Relaxed crystal structures

Cs2HgPdBr6 (I4/mmm), relaxed in HSEsol:
{"group": "I4/mmm", "cell": {"a": 7.81, "c": 11.127}, "sites": [["Cs", "4d", 0, 0.5, 0.25], ["Hg", "2a", 0, 0, 0], ["Pd", "2b", 0, 0, 0.5], ["Br", "4e", 0, 0, 0.2194], ["Br", "8h", 0.2801, 0.2801, 0]]}

Cs2AgAuBr6 (I4/mmm), relaxed in HSEsol:
{"group": "I4/mmm", "cell": {"a": 7.615, "c": 11.549}, "sites": [["Cs", "4d", 0, 0.5, 0.25], ["Ag", "2a", 0, 0, 0], ["Au", "2b", 0, 0, 0.5], ["Br", "4e", 0, 0, 0.2152], ["Br", "8h", 0.2731, 0.2731, 0]]}

Cs2AgCuBr6 (I4/mmm), relaxed in HSEsol:
{"group": "I4/mmm", "cell": {"a": 7.412, "c": 11.311}, "sites": [["Cs", "4d", 0, 0.5, 0.25], ["Ag", "2a", 0, 0, 0], ["Cu", "2b", 0, 0, 0.5], ["Br", "4e", 0, 0, 0.2207], ["Br", "8h", 0.2772, 0.2772, 0]]}

Cs2CuAuBr6 (I4/mmm), relaxed in HSEsol:
{"group": "I4/mmm", "cell": {"a": 7.499, "c": 11.201}, "sites": [["Cs", "4d", 0, 0.5, 0.25], ["Au", "2a", 0, 0, 0], ["Cu", "2b", 0, 0, 0.5], ["Br", "4e", 0, 0, 0.2166], ["Br", "8h", 0.2796, 0.2796, 0]]}

CsCuBr3 (I4/mmm), relaxed in HSEsol:
{"group": "I4/mmm", "cell": {"a": 7.371, "c": 11.049}, "sites": [["Cs", "4d", 0, 0.5, 0.25], ["Cu", "2a", 0, 0, 0], ["Cu", "2b", 0, 0, 0.5], ["Br", "4e", 0, 0, 0.2064], ["Br", "8h", 0.2762, 0.2762, 0]]}

CsCuBr3 (I4/mcm), relaxed in HSEsol:
{"group": "I4/mcm", "cell": {"a": 7.754, "c": 9.943}, "sites": [["Cs", "4a", 0, 0, 0.25], ["Cu", "4d", 0, 0.5, 0], ["Br", "4b", 0, 0.5, 0.25], ["Br", "8h", 0.2105, 0.7105, 0]]}

Cs2AgCuBr6 (I4/mmm), relaxed in HSEsol:
{"group": "I4/mmm", "cell": {"a": 7.486, "c": 11.034}, "sites": [["Cs", "4d", 0, 0.5, 0.25], ["Cu", "2a", 0, 0, 0], ["Ag", "2b", 0, 0, 0.5], ["Br", "4e", 0, 0, 0.2083], ["Br", "8h", 0.2652, 0.2652, 0]]}

Cs2NaAgBr6 (I4/mmm), relaxed in HSEsol:
{"group": "I4/mmm", "cell": {"a": 7.603, "c": 11.679}, "sites": [["Cs", "4d", 0, 0.5, 0.25], ["Na", "2a", 0, 0, 0], ["Ag", "2b", 0, 0, 0.5], ["Br", "4e", 0, 0, 0.2323], ["Br", "8h", 0.2729, 0.2729, 0]]}

Cs2NaAuBr6 (I4/mmm), relaxed in HSEsol:
{"group": "I4/mmm", "cell": {"a": 7.601, "c": 11.992}, "sites": [["Cs", "4d", 0, 0.5, 0.25], ["Na", "2a", 0, 0, 0], ["Au", "2b", 0, 0, 0.5], ["Br", "4e", 0, 0, 0.2255], ["Br", "8h", 0.2749, 0.2749, 0]]}

Cs3Sn2Br7 (I4/mmm), relaxed in HSEsol:
{"group": "I4/mmm", "cell": {"a": 5.756, "c": 29.261}, "sites": [["Cs", "2b", 0, 0, 0.5], ["Cs", "4e", 0, 0, 0.3195], ["Sn", "4e", 0, 0, 0.1006], ["Br", "2a", 0, 0, 0], ["Br", "8g", 0, 0.5, 0.0978], ["Br", "4e", 0, 0, 0.1984]]}

Cs2AgCuBr6 (Cmmm), relaxed in HSEsol:
{"group": "Cmmm", "cell": {"a": 10.904, "b": 10.798, "c": 5.194}, "sites": [["Cs", "4f", 0.25, 0.25, 0.5], ["Cu", "2a", 0, 0, 0], ["Ag", "2b", 0.5, 0, 0], ["Br", "2d", 0, 0, 0.5], ["Br", "2c", 0.5, 0, 0.5], ["Br", "4g", 0.2709, 0, 0], ["Br", "4i", 0, 0.2134, 0]]}

Cs2AgCuBr6 (C2/m), relaxed in HSEsol:
{"group": "C2/m", "cell": {"a": 12.845, "b": 7.449, "c": 6.646, "beta": 89.48}, "sites": [["Cs", "4i", 0.3338, 0, 0.7578], ["Cu", "2a", 0, 0, 0], ["Ag", "2c", 0, 0, 0.5], ["Br", "4i", 0.1717, 0, 0.3039], ["Br", "8j", 0.9197, 0.2329, 0.2082]]}
